Relaxed structures from a DFT study of gaseous HfMeF2; name: difluoro(methyl)hafnium

They can include metastable forms and fragments. An ion may have rearranged or come apart. Learned potentials proposed many of the starting structures.

The neutral form of HfMeF2 (1 C, 2 F, 3 H and 1 Hf atoms, doublet), relaxed in ωB97X-D3(BJ):
7
pbc="F F F"
Hf -0.878 0.703 0.422
C 0.739 -0.661 -0.226
H 1.614 -0.128 -0.614
H 0.418 -1.379 -0.988
H 1.078 -1.242 0.645
F -2.646 0.234 -0.145
F -0.324 2.473 0.905

The cation of HfMeF2 (1 C, 2 F, 3 H and 1 Hf atoms, charge +1, singlet), relaxed in ωB97X-D3(BJ):
7
pbc="F F F"
Hf -1.012 0.441 0.673
C 0.633 -0.647 -0.142
H 1.046 -0.108 -1.003
H 0.32 -1.638 -0.495
H 1.44 -0.763 0.593
F -2.153 0.645 -0.766
F -0.274 2.071 1.14

The anion of HfMeF2 (1 C, 2 F, 3 H and 1 Hf atoms, charge -1, singlet), relaxed in ωB97X-D3(BJ):
7
pbc="F F F"
Hf -0.853 0.803 0.266
C 0.77 -0.68 -0.228
H 1.781 -0.251 -0.214
H 0.596 -1.096 -1.234
H 0.747 -1.509 0.496
F -2.663 0.077 0.262
F -0.378 2.656 0.652
